Relaxed structures from a DFT study of these cases:
- (1-ethyl-1,4-cyclohexadiene)(ethylbenzene)ruthenium adsorbed on amorphous Ta2O5 with 4.7 OH per nm²
- the reaction O-H* + Ru(PhEt)(Et-chd) → O-Ru(PhEt)(Et-chd·H)* (Ru(PhEt)(Et-chd) = (1-ethyl-1,4-cyclohexadiene)(ethylbenzene)ruthenium) on amorphous Ta2O5 with 4.7 OH per nm²
- the reaction O-H* + Ru(PhEt)(Et-chd) → O-Ru(Et-chd)(PhEt·H)* (Ru(PhEt)(Et-chd) = (1-ethyl-1,4-cyclohexadiene)(ethylbenzene)ruthenium) on amorphous Ta2O5 with 4.7 OH per nm²
- the reaction Ru(PhEt)(Et-chd) → RuC8H12* + C8H10* (Ru(PhEt)(Et-chd) = (1-ethyl-1,4-cyclohexadiene)(ethylbenzene)ruthenium) on amorphous Ta2O5 with 4.7 OH per nm²
- the reaction Ru(PhEt)(Et-chd) → Ru(PhEt)* + Et-chd (Ru(PhEt)(Et-chd) = (1-ethyl-1,4-cyclohexadiene)(ethylbenzene)ruthenium) on amorphous Ta2O5 with 4.7 OH per nm²

They can include metastable forms and reference structures, such as a clean host or a free molecule. Learned potentials proposed many of the starting structures, and made any amorphous part.

A slab (C8H22O66RuTa24), relaxed in r2SCAN+rVV10 with the first 49 atoms held:
121
Lattice="11.1278 0 0 -0.443 11.4116 0 0 0 35" pbc="T T F"
H 3.724 9.519 6
H 2.882 7.387 6.176
O 2.842 9.295 6.318
O 2.924 6.495 6.567
H 0.595 9.244 6.573
H 1.854 0.684 7.546
O 0.745 9.534 7.479
H 6.773 5.905 7.679
O 9.882 7.999 7.74
O 7.698 6.181 7.752
O 4.599 10.292 7.785
O 2.536 0.328 8.125
O 4.84 5.154 8.054
Ta 2.679 9.712 8.248
Ta 3.183 6.081 8.387
O 7.596 0.341 8.471
O 9.711 10.951 8.577
H 5.228 4.592 8.747
O 1.61 5.16 8.701
O 10.525 2.332 8.774
O 10.202 5.142 8.752
Ta 9.133 6.652 8.841
O 3.209 7.957 8.753
Ta 5.841 0.005 9.033
O 1.934 2.64 8.963
Ta 10.502 9.309 9.037
O 4.866 1.625 9.154
Ta 9.224 1.087 9.33
Ta 0.372 3.85 9.551
O 7.918 2.576 9.663
O 1.227 9.526 9.707
Ta 3.028 1.444 9.814
O 8.508 8.423 9.819
O 3.427 10.754 9.916
O -0.254 7.551 10.128
O 3.652 5.792 10.381
O 8.093 5.994 10.474
O 5.946 4.169 10.618
O 5.814 10.594 10.649
Ta 7.89 4.029 10.814
O 9.86 3.814 10.904
O 9.649 0.663 11.041
O 5.704 8.032 10.97
O 10.435 9.963 11.014
O 1.763 1.004 11.234
O 3.557 2.826 11.165
O 1.224 3.877 11.188
Ta 7.494 7.897 11.373
O 2.809 8.551 11.393
Ta 4.319 4.612 11.55
Ta 0.788 8.366 11.585
Ta 4.354 9.539 11.57
Ta -0.196 11.383 12.211
O 1.207 6.772 12.482
O 7.675 9.413 12.474
O 3.76 11.231 12.507
O -0.033 2.037 12.576
O 8.016 3.473 12.582
Ta 1.94 2.744 12.709
O 10.121 8.084 12.671
O 0.973 9.957 12.741
O 2.879 4.604 12.856
O 5.352 5.5 12.91
Ta 10.027 3.589 12.977
O 9.931 5.416 12.98
O 7.639 6.815 13.007
O 4.857 9.078 13.34
O 9.698 11.112 13.692
O 1.648 0.875 13.765
O 3.553 2.352 13.753
O 0.805 3.932 13.885
Ta 3.486 0.415 14.084
Ta 1.815 5.813 14.142
Ta 9.628 7.005 14.074
O 2.945 7.373 14.176
Ta 8.2 10.151 14.158
O 6.699 11.311 14.274
Ta 6.436 5.971 14.354
O 9.379 3.201 14.776
O 0.107 6.653 14.891
O 8.665 8.496 14.972
Ta 4.014 8.591 15.029
O 2.907 10.135 15.028
H 3.715 4.188 15.072
O 3.465 5.116 15.208
O 8.294 5.686 15.154
O 6.253 4.313 15.333
O 5.651 7.331 15.256
O 4.814 0.834 15.507
Ta 7.999 3.78 15.897
Ta 6.509 0.325 16.082
O 7.341 2.031 16.241
O 7.982 10.719 16.182
H -0.166 4.286 16.314
O 5.303 9.748 16.273
H 1.809 2.839 16.584
O 3.255 7.651 16.68
H 5.923 9.181 16.746
Ru 2.313 5.646 16.791
H 8.344 10.205 16.907
C 0.547 4.522 17.095
H 4.079 2.655 17.296
C 1.687 3.685 17.255
H 3.363 8.041 17.551
O 8.492 4.224 17.662
H 10.769 6.423 17.704
C 0.432 5.704 17.881
O 6.479 0.166 18.023
H 9.342 4.548 17.981
C 2.701 3.948 18.245
C 3.89 3.029 18.308
H 5.402 4.575 18.308
H 7.008 0.76 18.56
H 6.002 2.974 18.745
C 1.482 5.99 18.793
H 3.625 2.144 18.9
C 5.162 3.66 18.855
C 2.539 5.066 19.073
H 1.46 6.936 19.324
H 3.299 5.33 19.795
H 5.078 3.909 19.914

A slab (C16H34O66RuTa24), relaxed in r2SCAN+rVV10 with the first 49 atoms held:
141
Lattice="11.1278 0 0 -0.443 11.4116 0 0 0 35" pbc="T T F"
H 3.724 9.519 6
H 2.882 7.387 6.176
O 2.842 9.295 6.318
O 2.924 6.495 6.567
H 0.595 9.244 6.573
H 1.854 0.684 7.546
O 0.745 9.534 7.479
H 6.773 5.905 7.679
O 9.882 7.999 7.74
O 7.698 6.181 7.752
O 4.599 10.292 7.785
O 2.536 0.328 8.125
O 4.84 5.154 8.054
Ta 2.679 9.712 8.248
Ta 3.183 6.081 8.387
O 7.596 0.341 8.471
O 9.711 10.951 8.577
H 5.228 4.592 8.747
O 1.61 5.16 8.701
O 10.525 2.332 8.774
O 10.202 5.142 8.752
Ta 9.133 6.652 8.841
O 3.209 7.957 8.753
Ta 5.841 0.005 9.033
O 1.934 2.64 8.963
Ta 10.502 9.309 9.037
O 4.866 1.625 9.154
Ta 9.224 1.087 9.33
Ta 0.372 3.85 9.551
O 7.918 2.576 9.663
O 1.227 9.526 9.707
Ta 3.028 1.444 9.814
O 8.508 8.423 9.819
O 3.427 10.754 9.916
O -0.254 7.551 10.128
O 3.652 5.792 10.381
O 8.093 5.994 10.474
O 5.946 4.169 10.618
O 5.814 10.594 10.649
Ta 7.89 4.029 10.814
O 9.86 3.814 10.904
O 9.649 0.663 11.041
O 5.704 8.032 10.97
O 10.435 9.963 11.014
O 1.763 1.004 11.234
O 3.557 2.826 11.165
O 1.224 3.877 11.188
Ta 7.494 7.897 11.373
O 2.809 8.551 11.393
Ta 4.32 4.608 11.55
Ta 0.82 8.415 11.544
Ta 4.381 9.52 11.6
Ta -0.206 11.387 12.222
O 1.253 6.733 12.39
O 7.722 9.345 12.499
O 3.809 11.229 12.502
O -0.045 2.009 12.573
O 8.004 3.491 12.58
Ta 1.948 2.713 12.717
O 10.261 8.083 12.739
O 0.995 9.97 12.727
O 2.906 4.625 12.942
O 5.36 5.507 12.895
Ta 10.038 3.569 12.959
O 9.962 5.414 12.954
O 7.708 6.769 12.985
O 4.818 9.014 13.355
O 3.567 2.352 13.714
O 9.685 11.093 13.673
O 1.676 0.883 13.76
O 0.77 3.915 13.82
Ta 1.718 5.831 14.031
Ta 9.648 6.974 14.046
Ta 3.562 0.426 14.084
O 6.605 11.142 14.2
Ta 6.482 5.96 14.317
O 2.879 7.325 14.308
Ta 8.208 10.135 14.27
O 9.374 3.177 14.735
O 8.628 8.393 14.917
O 0.131 6.567 14.959
O 2.891 10.138 15.013
Ta 3.989 8.588 15.112
O 8.32 5.662 15.172
O 5.608 7.25 15.216
O 6.259 4.284 15.267
O 4.942 0.834 15.396
H 0.019 10.403 15.506
H 10.241 1.108 15.598
H 3.148 4.414 15.716
O 2.515 5.139 15.696
Ta 7.99 3.754 15.861
Ta 6.632 0.253 16.051
O 8.047 10.706 16.159
O 7.411 2.001 16.28
O 5.325 9.763 16.291
C 10.92 0.956 16.428
H 0.566 1.737 16.353
C -0.069 10.975 16.422
H 3.179 6.976 16.857
H 9.539 7.279 16.872
O 3.46 7.905 16.86
H 7.241 8.187 17.068
H 5.195 9.535 17.219
H 0.824 7.611 17.511
H 1.261 9.698 17.518
O 8.533 4.25 17.618
C 0.631 10.578 17.552
C 9.244 7.889 17.717
C 10.196 0.981 17.753
H 8.839 5.144 17.802
H 9.256 1.508 17.863
Ru 9.577 10.178 17.879
O 6.278 0.201 17.991
C 7.78 8.046 18.007
H 1.877 1.012 18.39
H 6.51 0.984 18.496
H 7.327 7.16 18.492
C 0.452 7.462 18.529
H 0.265 6.384 18.597
C 1.22 0.172 18.666
C 10.235 8.132 18.668
C 10.909 0.599 18.885
C 7.663 9.274 18.857
H 6.743 9.844 18.858
H 2.427 7.286 19.362
H 1.767 8.901 19.507
C 1.51 7.842 19.553
H 1.188 11.129 19.57
C 9.948 9.081 19.696
C 8.621 9.616 19.793
H 10.888 3.128 19.915
C 10.483 1.026 20.257
H 9.397 1.155 20.282
H 10.697 9.34 20.432
H 8.414 10.387 20.524
H 1.121 2.25 20.619
C 0.034 2.348 20.628
H 1.18 7.616 20.57
H 10.744 0.266 21.001
H 10.862 2.672 21.626

A slab (H12O66Ta24), relaxed in r2SCAN+rVV10 with the first 49 atoms held:
102
Lattice="11.1278 0 0 -0.443 11.4116 0 0 0 35" pbc="T T F"
H 3.724 9.519 6
H 2.882 7.387 6.176
O 2.842 9.295 6.318
O 2.924 6.495 6.567
H 0.595 9.244 6.573
H 1.854 0.684 7.546
O 0.745 9.534 7.479
H 6.773 5.905 7.679
O 9.882 7.999 7.74
O 7.698 6.181 7.752
O 4.599 10.292 7.785
O 2.536 0.328 8.125
O 4.84 5.154 8.054
Ta 2.679 9.712 8.248
Ta 3.183 6.081 8.387
O 7.596 0.341 8.471
O 9.711 10.951 8.577
H 5.228 4.592 8.747
O 1.61 5.16 8.701
O 10.525 2.332 8.774
O 10.202 5.142 8.752
Ta 9.133 6.652 8.841
O 3.209 7.957 8.753
Ta 5.841 0.005 9.033
O 1.934 2.64 8.963
Ta 10.502 9.309 9.037
O 4.866 1.625 9.154
Ta 9.224 1.087 9.33
Ta 0.372 3.85 9.551
O 7.918 2.576 9.663
O 1.227 9.526 9.707
Ta 3.028 1.444 9.814
O 8.508 8.423 9.819
O 3.427 10.754 9.916
O -0.254 7.551 10.128
O 3.652 5.792 10.381
O 8.093 5.994 10.474
O 5.946 4.169 10.618
O 5.814 10.594 10.649
Ta 7.89 4.029 10.814
O 9.86 3.814 10.904
O 9.649 0.663 11.041
O 5.704 8.032 10.97
O 10.435 9.963 11.014
O 1.763 1.004 11.234
O 3.557 2.826 11.165
O 1.224 3.877 11.188
Ta 7.494 7.897 11.373
O 2.809 8.551 11.393
Ta 4.313 4.605 11.556
Ta 0.808 8.419 11.57
Ta 4.364 9.516 11.556
Ta -0.215 11.394 12.228
O 1.322 6.836 12.544
O 7.658 9.4 12.491
O 3.805 11.177 12.517
O -0.044 2.021 12.583
O 7.999 3.515 12.586
Ta 1.945 2.727 12.721
O 10.221 8.064 12.721
O 1.014 9.982 12.711
O 2.901 4.634 12.947
O 5.381 5.479 12.894
Ta 10.019 3.588 12.978
O 9.943 5.421 13.014
O 7.69 6.829 13.024
O 4.814 8.916 13.281
O 3.597 2.315 13.648
O 9.712 11.003 13.663
O 1.668 0.879 13.771
O 0.768 3.93 13.831
Ta 3.531 0.417 14.071
Ta 1.714 5.796 14.132
Ta 9.625 7.033 14.111
O 7.395 0.278 14.174
Ta 8.127 10.194 14.186
Ta 6.504 5.881 14.333
O 2.938 7.247 14.63
O 9.369 3.144 14.761
O 0.104 6.582 14.975
O 8.703 8.517 14.999
O 3.037 10.117 15.032
Ta 4.14 8.587 15.067
O 8.339 5.682 15.191
O 4.965 0.854 15.346
O 6.343 4.216 15.269
O 5.593 7.083 15.32
O 6.102 9.667 15.373
O 2.367 4.979 15.747
Ta 8.078 3.766 15.946
Ta 6.664 0.428 15.987
H 6.43 9.153 16.122
O 8.203 10.964 16.153
H 3.043 5.266 16.361
O 7.388 2.095 16.543
H 8.502 10.429 16.893
O 4.198 8.633 17.043
H 4.57 7.883 17.515
O 8.706 4.352 17.627
O 5.706 11.042 17.631
H 5.13 10.26 17.707
H 9.212 5.151 17.795

A slab (C16H34O66RuTa24), relaxed in r2SCAN+rVV10 with the first 49 atoms held:
141
Lattice="11.1278 0 0 -0.443 11.4116 0 0 0 35" pbc="T T F"
H 3.724 9.519 6
H 2.882 7.387 6.176
O 2.842 9.295 6.318
O 2.924 6.495 6.567
H 0.595 9.244 6.573
H 1.854 0.684 7.546
O 0.745 9.534 7.479
H 6.773 5.905 7.679
O 9.882 7.999 7.74
O 7.698 6.181 7.752
O 4.599 10.291 7.785
O 2.536 0.328 8.125
O 4.84 5.154 8.054
Ta 2.679 9.712 8.248
Ta 3.183 6.081 8.387
O 7.596 0.341 8.471
O 9.711 10.951 8.577
H 5.228 4.593 8.747
O 1.61 5.16 8.701
O 10.525 2.332 8.774
O 10.202 5.142 8.752
Ta 9.133 6.652 8.841
O 3.209 7.957 8.753
Ta 5.841 0.005 9.033
O 1.934 2.64 8.963
Ta 10.502 9.309 9.037
O 4.866 1.625 9.154
Ta 9.224 1.087 9.33
Ta 0.371 3.85 9.551
O 7.918 2.576 9.663
O 1.227 9.525 9.707
Ta 3.028 1.444 9.814
O 8.508 8.423 9.819
O 3.427 10.754 9.916
O -0.254 7.551 10.129
O 3.652 5.793 10.381
O 8.093 5.995 10.474
O 5.946 4.169 10.618
O 5.814 10.594 10.649
Ta 7.89 4.029 10.814
O 9.86 3.814 10.904
O 9.649 0.663 11.041
O 5.704 8.032 10.97
O 10.435 9.963 11.014
O 1.763 1.004 11.234
O 3.557 2.826 11.165
O 1.224 3.877 11.188
Ta 7.494 7.897 11.373
O 2.809 8.551 11.393
Ta 4.312 4.604 11.55
Ta 0.82 8.415 11.557
Ta 4.373 9.518 11.581
Ta -0.205 11.391 12.221
O 1.281 6.801 12.491
O 7.659 9.398 12.502
O 3.804 11.244 12.466
O -0.045 2.016 12.581
O 8.004 3.536 12.594
Ta 1.943 2.73 12.723
O 10.21 8.078 12.712
O 1.004 9.975 12.72
O 5.387 5.492 12.875
Ta 10.035 3.59 12.978
O 2.911 4.649 12.954
O 9.961 5.424 13.048
O 7.716 6.821 13.015
O 4.819 8.997 13.29
O 3.567 2.335 13.693
O 9.706 11.017 13.671
O 1.664 0.868 13.763
O 0.776 3.921 13.83
Ta 3.531 0.403 14.041
Ta 1.768 5.852 14.12
Ta 9.652 7.049 14.108
O 7.361 0.246 14.198
Ta 8.14 10.194 14.185
Ta 6.52 5.885 14.298
O 2.987 7.201 14.601
O 9.384 3.127 14.764
O 0.146 6.681 14.968
O 8.702 8.526 15.003
O 2.999 10.119 14.965
O 6.341 4.214 15.239
O 8.354 5.679 15.209
O 5.653 7.135 15.244
Ta 4.163 8.588 15.173
O 4.935 0.831 15.387
O 6.031 9.676 15.504
O 2.267 4.981 15.796
Ta 8.073 3.791 15.91
Ta 6.645 0.433 16.001
H 1.998 4.081 15.993
H 6.399 9.175 16.245
O 8.187 10.947 16.172
O 7.385 2.103 16.514
H 1.003 8.877 16.629
H 8.46 10.385 16.901
O 3.983 8.509 16.982
H 2.336 10.909 17.038
H 4.482 6.084 17.05
H 9.447 8.254 17.432
H 0.229 6.672 17.527
O 8.65 4.32 17.655
C 1.211 9.172 17.653
O 5.746 11.144 17.736
H 6.166 7.499 17.785
C 1.978 10.354 17.894
H 5.192 10.37 17.911
C 4.584 6.041 18.13
H 8.934 6.716 18.118
C 9.561 7.59 18.292
H 8.592 3.706 18.392
H 4.851 5.004 18.382
H 2.419 5.875 18.401
C -0.102 7.166 18.445
C 5.669 7.02 18.631
C 0.775 8.349 18.708
C 3.285 6.392 18.814
Ru 3.045 8.521 18.795
H 6.457 6.494 19.187
H 9.201 8.109 19.185
C 2.345 10.738 19.181
H -0.001 6.447 19.262
H 3.365 0.224 19.358
C 5.06 8.055 19.551
H 5.664 8.935 19.771
C 1.226 8.681 20.013
C 2.042 9.833 20.229
C 3.491 6.305 20.318
C 4.12 7.665 20.526
H 4.128 5.461 20.639
H 0.965 8.042 20.848
H 2.552 6.238 20.874
H 2.385 10.05 21.231
H 4.423 9.339 21.828
C 4.115 8.291 21.891
H 3.111 8.265 22.33
H 6.092 7.561 22.41
C 5.078 7.535 22.812
H 4.784 6.488 22.913
H 5.093 7.978 23.809

A slab (C16H34O66RuTa24), relaxed in r2SCAN+rVV10 with the first 49 atoms held:
141
Lattice="11.1278 0 0 -0.443 11.4116 0 0 0 35" pbc="T T F"
H 3.724 9.519 6
H 2.882 7.387 6.176
O 2.842 9.295 6.318
O 2.924 6.495 6.567
H 0.595 9.244 6.573
H 1.854 0.684 7.546
O 0.745 9.534 7.479
H 6.773 5.905 7.679
O 9.882 7.999 7.74
O 7.698 6.181 7.752
O 4.599 10.292 7.785
O 2.536 0.328 8.125
O 4.84 5.154 8.054
Ta 2.679 9.712 8.248
Ta 3.183 6.081 8.387
O 7.596 0.341 8.471
O 9.711 10.951 8.577
H 5.228 4.592 8.747
O 1.61 5.16 8.701
O 10.525 2.332 8.774
O 10.202 5.142 8.752
Ta 9.133 6.652 8.841
O 3.209 7.957 8.753
Ta 5.841 0.005 9.033
O 1.934 2.64 8.963
Ta 10.502 9.309 9.037
O 4.866 1.625 9.154
Ta 9.224 1.087 9.33
Ta 0.372 3.85 9.551
O 7.918 2.576 9.663
O 1.227 9.526 9.707
Ta 3.028 1.444 9.814
O 8.508 8.423 9.819
O 3.427 10.754 9.916
O -0.254 7.551 10.129
O 3.652 5.792 10.381
O 8.093 5.994 10.474
O 5.946 4.169 10.618
O 5.814 10.594 10.649
Ta 7.89 4.029 10.814
O 9.86 3.814 10.904
O 9.649 0.663 11.041
O 5.704 8.032 10.97
O 10.435 9.963 11.014
O 1.763 1.004 11.234
O 3.557 2.826 11.165
O 1.224 3.877 11.188
Ta 7.494 7.897 11.373
O 2.809 8.551 11.393
Ta 4.312 4.604 11.551
Ta 0.82 8.415 11.557
Ta 4.373 9.518 11.582
Ta -0.205 11.391 12.221
O 1.281 6.801 12.492
O 7.659 9.398 12.502
O 3.805 11.245 12.465
O -0.046 2.016 12.581
O 8.003 3.536 12.594
Ta 1.942 2.73 12.723
O 10.21 8.077 12.712
O 1.004 9.975 12.72
O 5.386 5.492 12.876
Ta 10.035 3.589 12.978
O 2.91 4.649 12.954
O 9.96 5.424 13.048
O 7.715 6.822 13.015
O 4.817 8.997 13.291
O 3.566 2.336 13.693
O 9.706 11.017 13.67
O 1.664 0.868 13.762
O 0.775 3.922 13.829
Ta 3.532 0.404 14.04
Ta 1.768 5.852 14.121
Ta 9.651 7.048 14.108
O 7.361 0.247 14.198
Ta 8.14 10.194 14.185
Ta 6.519 5.886 14.299
O 2.986 7.201 14.607
O 9.383 3.127 14.764
O 0.145 6.68 14.968
O 8.701 8.526 15.003
O 2.998 10.12 14.963
O 6.341 4.215 15.241
O 8.353 5.679 15.21
O 5.652 7.136 15.246
Ta 4.162 8.59 15.175
O 4.936 0.831 15.386
O 6.033 9.675 15.502
O 2.264 4.975 15.794
Ta 8.072 3.791 15.91
Ta 6.645 0.433 16.002
H 1.997 4.074 15.988
H 6.401 9.174 16.242
O 8.186 10.948 16.172
O 7.385 2.103 16.515
H 0.98 8.871 16.618
H 8.461 10.387 16.902
H 4.461 6.087 17.029
O 3.982 8.517 16.985
H 2.318 10.899 17.029
H 9.412 8.262 17.433
H 0.188 6.673 17.516
C 1.188 9.165 17.641
O 8.652 4.319 17.654
O 5.743 11.14 17.734
H 6.143 7.484 17.807
C 1.958 10.345 17.885
H 5.19 10.364 17.903
C 4.549 6.029 18.109
H 8.897 6.725 18.122
H 4.806 4.986 18.349
H 2.379 5.873 18.346
C 9.528 7.597 18.293
H 8.595 3.706 18.391
C -0.136 7.167 18.436
C 5.633 6.994 18.639
C 0.747 8.346 18.698
C 3.242 6.378 18.779
Ru 3.016 8.509 18.787
H 6.411 6.455 19.196
H 9.176 8.117 19.188
C 2.324 10.729 19.172
H 3.347 0.213 19.349
H -0.034 6.445 19.252
C 5.018 8.019 19.566
H 5.623 8.892 19.808
C 1.196 8.677 20.003
C 2.019 9.824 20.22
C 3.426 6.267 20.284
C 4.06 7.62 20.521
H 4.052 5.415 20.601
H 2.478 6.198 20.826
H 0.93 8.039 20.837
H 2.362 10.039 21.222
C 4.037 8.225 21.895
H 4.369 9.267 21.856
H 3.024 8.214 22.311
H 5.984 7.438 22.445
C 4.961 7.433 22.825
H 4.639 6.393 22.905
H 4.966 7.862 23.828

A slab (C16H34O66RuTa24), relaxed in r2SCAN+rVV10 with the first 49 atoms held:
141
Lattice="11.1278 0 0 -0.443 11.4116 0 0 0 35" pbc="T T F"
H 3.724 9.519 6
H 2.882 7.387 6.176
O 2.842 9.295 6.318
O 2.924 6.495 6.567
H 0.595 9.244 6.573
H 1.854 0.684 7.546
O 0.745 9.534 7.479
H 6.773 5.905 7.679
O 9.882 7.999 7.74
O 7.698 6.181 7.752
O 4.599 10.292 7.785
O 2.536 0.328 8.125
O 4.84 5.154 8.054
Ta 2.679 9.712 8.248
Ta 3.183 6.081 8.387
O 7.596 0.341 8.471
O 9.711 10.951 8.577
H 5.228 4.592 8.747
O 1.61 5.16 8.701
O 10.525 2.332 8.774
O 10.202 5.142 8.752
Ta 9.133 6.652 8.841
O 3.209 7.957 8.753
Ta 5.841 0.005 9.033
O 1.934 2.64 8.963
Ta 10.502 9.309 9.037
O 4.866 1.625 9.154
Ta 9.224 1.087 9.33
Ta 0.372 3.85 9.551
O 7.918 2.576 9.663
O 1.227 9.526 9.707
Ta 3.028 1.444 9.814
O 8.508 8.423 9.819
O 3.427 10.754 9.916
O -0.254 7.551 10.128
O 3.652 5.792 10.381
O 8.093 5.994 10.474
O 5.946 4.169 10.618
O 5.814 10.594 10.649
Ta 7.89 4.029 10.814
O 9.86 3.814 10.904
O 9.649 0.663 11.041
O 5.704 8.032 10.97
O 10.435 9.963 11.014
O 1.763 1.004 11.234
O 3.557 2.826 11.165
O 1.224 3.877 11.188
Ta 7.494 7.897 11.373
O 2.809 8.551 11.393
Ta 4.312 4.616 11.556
Ta 0.797 8.366 11.584
Ta 4.358 9.537 11.572
Ta -0.195 11.387 12.209
O 1.237 6.77 12.503
O 7.69 9.405 12.472
O 3.752 11.206 12.527
O -0.035 2.038 12.568
O 8.009 3.49 12.586
Ta 1.94 2.746 12.709
O 10.15 8.083 12.688
O 0.98 9.954 12.733
O 2.883 4.61 12.884
O 5.347 5.542 12.886
Ta 10.026 3.583 12.986
O 9.938 5.417 12.987
O 7.674 6.811 12.999
O 4.876 9.055 13.335
O 3.551 2.326 13.741
O 9.706 11.11 13.691
O 1.632 0.863 13.756
O 0.791 3.935 13.872
Ta 3.462 0.393 14.098
Ta 9.623 7.003 14.07
Ta 1.766 5.817 14.181
O 3.022 7.261 14.226
Ta 8.208 10.151 14.16
Ta 6.467 5.948 14.321
O 6.702 11.297 14.25
O 9.393 3.178 14.772
O 0.113 6.659 14.903
O 8.657 8.483 14.968
Ta 4.052 8.564 15.028
O 2.913 10.08 15.015
H 3.428 4.005 15.183
O 6.254 4.265 15.215
O 8.302 5.672 15.17
O 5.656 7.263 15.265
O 3.109 4.899 15.376
O 4.805 0.799 15.502
Ta 7.981 3.748 15.871
Ta 6.51 0.301 16.063
H 2.366 2.474 16.126
O 7.332 2.003 16.212
O 5.354 9.72 16.233
O 8.007 10.727 16.166
H 0.703 2.022 16.473
H 0.12 4.144 16.496
O 3.39 7.718 16.751
H 5.907 9.174 16.804
C 1.719 2.012 16.875
H 8.342 10.189 16.888
H 2.017 0.965 16.987
H 10.172 6.335 17.027
Ru 2.334 5.814 17.08
H 4.749 3.372 17.24
H 5.04 5.824 17.199
C 0.505 4.748 17.314
H 7.199 7.489 17.452
H 3.213 8.282 17.51
O 8.427 4.139 17.642
C 10.829 5.939 17.799
H 0.708 7.953 17.897
O 6.492 0.125 18.002
H 9.006 4.825 18.001
C 5.085 3.888 18.133
C 5.236 5.271 18.112
C 0.821 6.893 18.109
C 1.834 2.743 18.205
C 1.473 4.207 18.194
H 6.978 0.773 18.521
C 7.191 7.84 18.489
H 7.311 8.929 18.503
H 2.843 2.624 18.607
H 10.222 5.728 18.709
H 5.05 7.915 18.69
H 1.171 2.255 18.936
C 1.8 6.42 19.009
H 8.061 7.405 18.987
C 5.679 5.958 19.247
C 5.894 7.446 19.204
H 5.223 2.097 19.31
C 5.361 3.173 19.293
C 1.678 4.985 19.491
H 2.461 7.106 19.537
H 2.605 4.664 19.974
H 0.862 4.827 20.222
H 5.908 7.844 20.221
C 5.796 3.846 20.428
C 5.956 5.228 20.401
H 6.01 3.297 21.338
H 6.297 5.748 21.29

A slab (C16H34O66RuTa24), relaxed in r2SCAN+rVV10 with the first 49 atoms held:
141
Lattice="11.1278 0 0 -0.443 11.4116 0 0 0 35" pbc="T T F"
H 3.724 9.519 6
H 2.882 7.387 6.176
O 2.842 9.295 6.318
O 2.924 6.495 6.567
H 0.595 9.244 6.573
H 1.854 0.684 7.546
O 0.745 9.534 7.479
H 6.773 5.905 7.679
O 9.882 7.999 7.74
O 7.698 6.181 7.752
O 4.599 10.292 7.785
O 2.536 0.328 8.125
O 4.84 5.154 8.054
Ta 2.679 9.712 8.248
Ta 3.183 6.081 8.387
O 7.596 0.341 8.471
O 9.711 10.951 8.577
H 5.228 4.592 8.747
O 1.61 5.16 8.701
O 10.525 2.332 8.774
O 10.202 5.142 8.752
Ta 9.133 6.652 8.841
O 3.209 7.957 8.753
Ta 5.841 0.005 9.033
O 1.934 2.64 8.963
Ta 10.502 9.309 9.037
O 4.866 1.625 9.154
Ta 9.224 1.087 9.33
Ta 0.372 3.85 9.551
O 7.918 2.576 9.663
O 1.227 9.526 9.707
Ta 3.028 1.444 9.814
O 8.508 8.423 9.819
O 3.427 10.754 9.916
O -0.254 7.551 10.129
O 3.652 5.792 10.381
O 8.093 5.994 10.474
O 5.946 4.169 10.618
O 5.814 10.594 10.649
Ta 7.89 4.029 10.814
O 9.86 3.814 10.904
O 9.649 0.663 11.041
O 5.704 8.032 10.97
O 10.435 9.963 11.014
O 1.763 1.004 11.234
O 3.557 2.826 11.165
O 1.224 3.877 11.188
Ta 7.494 7.897 11.373
O 2.809 8.551 11.393
Ta 4.313 4.613 11.551
Ta 0.798 8.371 11.587
Ta 4.355 9.544 11.566
Ta -0.2 11.392 12.211
O 1.247 6.774 12.513
O 7.706 9.396 12.478
O 3.755 11.228 12.499
O -0.04 2.043 12.569
O 8.009 3.496 12.591
Ta 1.934 2.752 12.707
O 10.178 8.088 12.719
O 0.987 9.967 12.725
O 2.872 4.622 12.858
O 5.35 5.529 12.886
Ta 10.025 3.587 12.997
O 9.944 5.423 12.985
O 7.679 6.811 13.002
O 4.873 9.084 13.332
O 3.545 2.349 13.741
O 9.701 11.107 13.692
O 1.631 0.879 13.762
O 0.803 3.94 13.877
Ta 3.469 0.411 14.074
Ta 9.644 6.992 14.088
Ta 1.795 5.818 14.173
O 2.978 7.334 14.247
Ta 8.213 10.136 14.175
Ta 6.457 5.961 14.319
O 6.677 11.242 14.252
O 9.406 3.19 14.779
O 0.125 6.624 14.93
O 8.67 8.475 14.987
Ta 4.048 8.607 15.025
O 2.899 10.119 15.004
H 3.53 4.051 15.125
O 8.3 5.678 15.173
O 5.658 7.308 15.216
O 6.246 4.295 15.265
O 3.3 4.983 15.267
O 4.806 0.824 15.472
Ta 7.974 3.764 15.869
Ta 6.5 0.315 16.051
O 7.336 2.004 16.154
O 7.999 10.743 16.172
O 5.307 9.754 16.283
H 0.566 3.777 16.391
H 2.683 2.526 16.675
O 3.425 7.742 16.754
H 8.365 10.277 16.929
Ru 2.492 5.802 16.97
H 10.323 5.752 17.043
H 5.738 9.265 16.993
C 0.883 4.414 17.215
H 7.042 7.629 17.163
H 5.192 6.026 17.547
H 3.402 8.231 17.581
C 2.77 2.778 17.739
O 8.424 4.064 17.656
C -0.08 5.435 17.791
H 9.306 8.345 17.76
H 3.84 2.943 17.927
H 0.595 7.587 17.949
O 6.451 0.183 17.994
C 2.004 4.044 17.997
C 0.873 6.551 18.119
C 6.998 7.064 18.09
H 8.37 4.869 18.189
C 5.973 6.145 18.293
H 2.869 0.696 18.357
H 1.233 1.381 18.361
H 6.923 0.832 18.522
C 2.284 1.592 18.575
H 10.493 5.064 18.669
C 9.079 8.266 18.83
H 7.697 9.957 18.947
C 1.958 6.221 18.954
C 8.019 7.222 19.03
H 9.402 10.39 19.195
C 2.105 4.755 19.347
H 10.001 7.952 19.322
C 5.964 5.361 19.442
C 8.643 9.626 19.385
H 2.513 6.982 19.5
H 2.374 1.802 19.643
H 5.182 4.627 19.589
H 3.078 4.571 19.809
H 1.34 4.418 20.07
C 7.999 6.424 20.176
C 6.98 5.5 20.381
H 8.489 9.568 20.464
H 8.795 6.526 20.907
H 6.987 4.879 21.269
